Relaxed point defects in Ba2InTaO6 (Fm-3m)

Each is one defect in a periodic cell, named by the atoms that it adds and removes. Nearby atoms may have rearranged, and its site needn't be the most stable one. Unless it was free, the lattice is the bulk crystal's, which may come from another functional.

K in place of one Ba atom (Ba11In6KO36Ta6, charge +1), loosely relaxed in HSE06:
60
Lattice="8.3045 4.1523 -4.1523 4.1523 -8.3045 -4.1523 -4.1523 -4.1523 -8.3045" pbc="T T T"
In 8.253 -8.292 -16.573
Ba 6.24 -6.229 -14.51
O 1.979 -8.298 -12.485
In 4.157 -8.344 -12.47
O 6.314 -8.294 -12.447
O 8.287 -6.323 -12.435
O 4.135 -6.14 -12.44
Ta 4.159 -4.164 -12.437
O 6.139 -4.17 -12.428
O 4.234 -2.138 -12.443
O -0.087 -8.278 -10.502
Ba 2.145 -6.345 -10.45
Ba 6.247 -6.252 -10.407
O -0.105 -4.204 -10.351
O 4.111 -4.163 -10.45
Ba 2.137 -2 -10.436
K 2.002 -10.236 -10.317
O 4.174 -8.296 -10.284
O 8.303 -4.163 -10.308
Ba 6.189 -2.182 -10.342
O 4.082 -0.032 -10.299
Ta 0.175 -4.162 -8.497
O 0.129 -2.205 -8.476
O 0.042 -6.119 -8.354
O 8.314 -2.126 -8.408
In 0.022 -8.315 -8.328
Ta 4.184 -8.33 -8.322
O 4.181 -6.336 -8.285
O 8.309 -6.124 -8.292
In 4.19 -4.163 -8.303
O 10.288 -4.155 -8.333
O 6.331 -4.148 -8.302
Ta 8.308 -4.143 -8.328
O 4.127 -2 -8.316
Ta 4.171 0.016 -8.332
O 2.205 -8.28 -8.217
O 2.023 -4.198 -8.179
O 6.134 -0.05 -8.243
In 8.254 0.003 -8.223
O -1.738 -4.109 -7.705
O -0.673 -4.089 -6.617
O 4.311 -8.319 -6.259
Ba 6.228 -6.168 -6.288
O 8.316 -4.085 -6.344
O 4.138 -0.009 -6.331
Ba 6.22 2.078 -6.257
Ba 2.146 -6.308 -6.224
O 4.186 -4.165 -6.157
Ba 6.217 -2.082 -6.227
Ba 2.141 -2.006 -6.24
O 8.314 -0.009 -6.108
O 2.106 -4.148 -4.291
O 4.139 -6.16 -4.2
Ta 4.161 -4.175 -4.177
O 4.159 -2.179 -4.181
O 2.011 -0.011 -4.188
In 4.167 0.001 -4.209
O 0.041 -2.017 -4.136
O 6.321 0.041 -4.136
Ba 2.069 -2.157 -2.147

K in place of one Ba atom (Ba11In6KO36Ta6, charge -1), relaxed in HSE06:
60
Lattice="8.3045 4.1523 -4.1523 4.1523 -8.3045 -4.1523 -4.1523 -4.1523 -8.3045" pbc="T T T"
Ba 6.239 -6.232 -14.539
O 1.98 -8.261 -12.494
O 6.309 -8.322 -12.453
O 4.161 -6.142 -12.468
Ta 4.155 -4.156 -12.468
O 6.141 -4.15 -12.461
O 4.148 -2.167 -12.464
In 0.014 -12.445 -12.449
In 4.137 -8.322 -12.446
O 8.265 -6.325 -12.43
O -0.04 -8.272 -10.482
O 4.153 -4.155 -10.479
K 2.076 -10.382 -10.386
Ba 2.066 -6.247 -10.377
Ba 6.228 -6.243 -10.387
Ba 2.076 -2.078 -10.376
Ba 6.232 -2.063 -10.395
O 4.188 -8.269 -10.288
O 0.02 -4.174 -10.307
O 8.305 -4.155 -10.297
O 4.118 -0.035 -10.293
O -1.982 -4.197 -8.351
O 0.024 -2.176 -8.355
In 0.014 -8.32 -8.324
O 2.171 -8.281 -8.28
Ta 4.143 -8.315 -8.315
O 4.157 -6.312 -8.299
O 0.012 -6.152 -8.314
O 8.314 -6.139 -8.31
O 1.99 -4.163 -8.323
In 4.15 -4.156 -8.31
O 6.32 -4.154 -8.312
Ta 8.308 -4.15 -8.309
Ta -0.009 -4.15 -8.304
O 10.293 -4.147 -8.308
O 8.3 -2.164 -8.311
O 4.146 -1.996 -8.305
Ta 4.158 0.008 -8.321
O 6.132 -0.032 -8.274
O 4.149 -8.296 -6.313
O 0.024 -4.187 -6.333
O 8.306 -4.151 -6.322
O 4.137 -0.01 -6.319
Ba 6.23 2.078 -6.25
Ba 2.083 -6.223 -6.24
Ba 6.216 -6.238 -6.218
O 4.146 -4.146 -6.152
Ba 2.067 -2.079 -6.232
Ba 6.217 -2.08 -6.231
O 8.312 -0.001 -6.15
O 4.129 -6.136 -4.189
O 2.158 -4.158 -4.172
In -0.012 -4.138 -4.176
O 4.13 -2.163 -4.174
In 4.15 -0.004 -4.159
O 6.32 -0.006 -4.168
Ta 4.158 -4.164 -4.149
O 0.039 -1.982 -4.12
O 1.99 0.025 -4.137
Ba 2.083 -2.072 -2.089

K in place of one Ba atom (Ba11In6KO36Ta6, atomic moments summing to 0.8 μB), loosely relaxed in HSE06:
60
Lattice="8.3045 4.1523 -4.1523 4.1523 -8.3045 -4.1523 -4.1523 -4.1523 -8.3045" pbc="T T T"
Ba 6.216 -6.252 -14.5
O 6.325 -8.308 -12.473
O 4.085 -6.165 -12.471
Ta 4.142 -4.16 -12.466
O 4.167 -2.174 -12.467
O 1.99 -8.29 -12.434
In 4.216 -8.317 -12.449
O 8.279 -6.327 -12.424
O 6.129 -4.192 -12.443
O -0.094 -8.273 -10.494
O 4.138 -4.163 -10.479
Ba 6.239 -6.227 -10.376
Ba 2.084 -2.091 -10.387
Ba 6.228 -2.074 -10.393
K 2.068 -10.403 -10.348
O 4.212 -8.279 -10.293
Ba 2.075 -6.203 -10.328
O 0.02 -4.174 -10.307
O 8.326 -4.148 -10.298
O 4.132 -0.035 -10.293
O -1.986 -4.202 -8.361
O -0.015 -2.158 -8.353
In 0.004 -8.328 -8.331
O 2.174 -8.264 -8.306
Ta 4.142 -8.325 -8.322
O 4.187 -6.318 -8.3
O 0.005 -6.151 -8.314
O 8.319 -6.125 -8.313
O 1.982 -4.155 -8.311
In 4.151 -4.151 -8.306
In -4.136 -4.143 -8.294
Ta -0.025 -4.146 -8.301
O 6.325 -4.139 -8.32
Ta 8.31 -4.139 -8.311
O 10.305 -4.116 -8.29
O 8.317 -2.152 -8.312
O 4.137 -1.995 -8.31
Ta 4.168 0.01 -8.323
O 6.126 -0.043 -8.259
In 8.254 0.02 -8.333
O 4.138 -8.288 -6.314
Ba 2.047 -6.254 -6.279
Ba 6.222 -6.27 -6.28
O 0.018 -4.177 -6.335
O 8.283 -4.144 -6.316
Ba 2.05 -2.054 -6.281
Ba 6.218 -2.04 -6.294
O 4.122 -0.022 -6.315
O 8.331 -0.014 -6.151
Ba 6.228 2.084 -6.247
O 4.161 -4.152 -6.132
O 4.224 -6.109 -4.178
Ta 4.025 -4.171 -4.15
O 2.127 -4.123 -4.201
O 4.321 -2.208 -4.164
In 4.166 0.002 -4.162
O 6.319 0.028 -4.182
O 0.025 -1.985 -4.117
O 2.01 -0.037 -4.12
Ba 2.041 -2.053 -2.046
